Relaxed structures: In0.6875Al0.3125As0.4375P0.5625/In0.5625Al0.4375As on In0.875Al0.125P(110)

Each layer is strained to the substrate's lattice, and an alloy is one quasirandom cell.

Bulk In0.6875Al0.3125As0.4375P0.5625, strained in its (110) plane (5 Al, 7 As, 11 In and 9 P atoms), relaxed in r2SCAN+rVV10:
32
Lattice="8.2477 0 0 0 11.664 0 0 0 8.2447" pbc="T T T"
As 6.179 4.472 0.956
Al 4.164 5.909 1.042
As 2.073 10.194 1.036
As 2.067 4.597 1.074
Al 8.208 5.882 1.089
In 4.205 11.662 1.073
In 8.159 11.658 1.066
P 6.167 10.073 1.152
P 8.123 7.291 3.006
P 4.137 1.467 3.1
P 8.229 1.49 3.108
In 2.078 2.92 3.076
In 6.163 2.967 3.124
P 4.258 7.198 3.104
In 2.087 8.614 3.113
Al 6.168 8.666 3.078
P 6.18 10.048 5.033
As 2.168 4.514 5.121
In 8.165 5.837 5.104
Al 4.209 5.87 5.147
P 2.067 10.16 5.134
In 4.158 11.603 5.107
In 8.212 11.6 5.112
P 6.073 4.396 5.233
As 4.242 1.523 7.204
As 8.122 1.55 7.192
In 2.072 3 7.238
Al 6.165 3.035 7.18
P 4.151 7.13 7.204
In 2.134 8.677 7.179
In 6.132 8.725 7.228
As 8.242 7.224 7.303

Bulk In0.5625Al0.4375As, strained in its (110) plane (7 Al, 16 As and 9 In atoms), relaxed in r2SCAN+rVV10:
32
Lattice="8.2477 0 0 0 11.664 0 0 0 8.3962" pbc="T T T"
As 2.167 4.364 0.938
As 6.171 10.109 0.942
In 4.158 0.07 1.014
In 8.206 0.069 1.011
As 6.071 4.25 1.048
Al 4.157 5.78 1.018
In 8.209 5.782 1.01
As 2.067 10.226 1.053
As 8.144 1.568 3.148
As 4.128 7.05 3.15
As 4.237 1.426 3.249
Al 6.138 2.943 3.164
In 2.114 2.955 3.164
As 0.003 7.255 3.154
In 2.126 8.73 3.172
In 6.127 8.733 3.171
As 6.085 4.277 5.247
As 2.166 10.314 5.25
Al 4.156 0.052 5.282
In 8.209 0.063 5.284
Al 4.159 5.785 5.278
In 8.21 5.789 5.282
As 2.158 4.392 5.36
As 6.073 10.198 5.363
As 4.125 1.54 7.243
As 0 1.682 7.344
Al 6.139 2.949 7.33
Al 2.11 2.953 7.33
As 4.24 7.165 7.345
As 8.147 7.372 7.335
In 2.125 8.73 7.327
Al 6.134 8.727 7.331

A superlattice of the two layers (24 Al, 46 As, 40 In and 18 P atoms), relaxed in r2SCAN:
128
Lattice="8.2477 0 0 0 11.664 0 0 0 33.2817" pbc="T T T"
As 2.064 4.541 0.916
As 6.182 4.463 0.927
Al 8.21 5.885 1.027
P 6.168 10.027 1.05
As 2.064 10.19 1.045
In 4.203 11.642 0.988
In 8.157 11.647 1.034
Al 4.16 5.873 1.057
P 4.142 1.445 3.026
In 2.073 2.901 2.974
P 8.127 7.257 2.967
Al 6.171 8.643 3.013
P 8.224 1.467 3.083
In 6.166 2.949 3.088
P 4.253 7.175 3.093
In 2.082 8.591 3.097
As 2.172 4.477 5.043
P 6.179 10.026 4.966
In 4.157 11.588 5.044
Al 4.206 5.845 5.124
In 8.169 5.804 5.062
P 2.069 10.14 5.113
In 8.213 11.577 5.083
P 6.07 4.373 5.202
Al 6.162 3.014 7.147
As 4.243 1.499 7.15
As 8.12 1.53 7.158
In 2.073 2.976 7.175
P 4.148 7.106 7.175
In 2.134 8.657 7.156
In 6.132 8.701 7.162
As 8.242 7.2 7.252
As 6.178 4.444 9.175
As 2.066 4.568 9.263
Al 4.163 5.882 9.253
Al 8.208 5.856 9.278
P 6.163 10.052 9.33
As 2.072 10.178 9.257
In 4.205 11.648 9.271
In 8.156 11.64 9.275
P 8.121 7.266 11.183
Al 6.165 8.64 11.248
P 4.139 1.451 11.304
P 8.229 1.467 11.322
In 2.077 2.9 11.278
P 4.257 7.172 11.311
In 2.084 8.589 11.327
In 6.165 2.951 11.357
P 6.175 10.024 13.189
As 2.167 4.5 13.325
In 8.167 5.818 13.28
In 4.154 11.568 13.298
In 8.213 11.565 13.321
Al 4.206 5.851 13.359
P 2.07 10.126 13.357
P 6.072 4.383 13.479
As 4.235 1.487 15.389
As 8.125 1.553 15.372
In 2.084 2.955 15.417
Al 6.144 2.996 15.419
P 4.145 7.084 15.432
As 8.246 7.25 15.436
In 2.153 8.68 15.433
In 6.113 8.693 15.369
In 8.206 0.079 17.529
Al 4.157 5.817 17.489
As 6.164 10.149 17.538
As 2.076 10.231 17.525
In 4.157 0.094 17.585
As 6.058 4.259 17.558
As 2.172 4.418 17.582
In 8.2 5.775 17.574
As 4.133 7.07 19.647
As 8.151 1.59 19.662
Al 6.137 2.962 19.682
As 0.001 7.289 19.69
In 2.134 8.756 19.67
In 6.123 8.753 19.739
As 4.239 1.447 19.812
In 2.122 2.972 19.756
Al 4.155 0.071 21.833
In 8.21 0.083 21.802
As 6.086 4.3 21.763
Al 4.162 5.81 21.789
In 8.209 5.816 21.817
As 2.166 10.331 21.76
As 2.16 4.429 21.926
As 6.073 10.224 21.924
As 4.124 1.567 23.786
Al 6.141 2.974 23.848
In 2.126 8.746 23.84
As 0.001 1.703 23.866
Al 2.109 2.981 23.881
As 4.245 7.186 23.863
As 8.146 7.391 23.88
Al 6.137 8.749 23.886
In 4.157 0.087 25.945
In 8.203 0.086 25.929
As 2.168 4.393 25.88
Al 4.158 5.807 25.938
As 6.169 10.124 25.899
As 6.071 4.277 25.957
In 8.208 5.811 25.96
As 2.066 10.244 25.958
As 8.145 1.588 28.063
In 2.119 2.969 28.089
Al 6.14 2.961 28.06
As 4.13 7.077 28.073
As 0.006 7.281 28.116
In 2.13 8.759 28.085
In 6.131 8.762 28.141
As 4.244 1.442 28.176
As 6.086 4.295 30.128
Al 4.162 0.091 30.223
In 8.211 0.096 30.206
Al 4.161 5.803 30.196
In 8.209 5.806 30.243
As 2.168 10.348 30.159
As 2.16 4.404 30.278
As 6.08 10.227 30.343
As 4.133 1.58 32.189
Al 6.158 2.996 32.214
As 4.244 7.211 32.244
In 2.103 8.722 32.199
As 8.241 1.679 32.295
Al 2.093 3.001 32.271
As 8.139 7.34 32.344
Al 6.151 8.76 32.328
